Relaxed surfaces of MnO (Fm-3m)

Miller indices refer to the conventional cell with roughly a = 4.4 Å. A slab's termination, or an adsorbate's site, needn't be the most stable one. Unless it was free, the lattice is the bulk crystal's, which may come from another functional.

A (100) slab (12 Mn and 12 O atoms), relaxed in r2SCAN+U:
24
Lattice="3.1618 0 0 0 6.2397 0 0 0 25.3828" pbc="T T F"
Mn 1.581 1.512 7.172
O 0 3.077 7.156
Mn 1.581 4.632 7.172
O 0 6.197 7.156
Mn 0 0.004 9.356
O 1.581 1.563 9.362
Mn 0 3.123 9.356
O 1.581 4.682 9.362
O 0 0.042 11.581
Mn 1.581 1.602 11.581
O 0 3.162 11.581
Mn 1.581 4.722 11.581
Mn 0 0.085 13.802
O 1.581 1.645 13.802
Mn 0 3.205 13.802
O 1.581 4.765 13.802
O 0 0.124 16.021
Mn 1.581 1.683 16.027
O 0 3.244 16.021
Mn 1.581 4.803 16.027
Mn 0 0.174 18.211
O 1.581 1.73 18.227
Mn 0 3.294 18.211
O 1.581 4.849 18.227
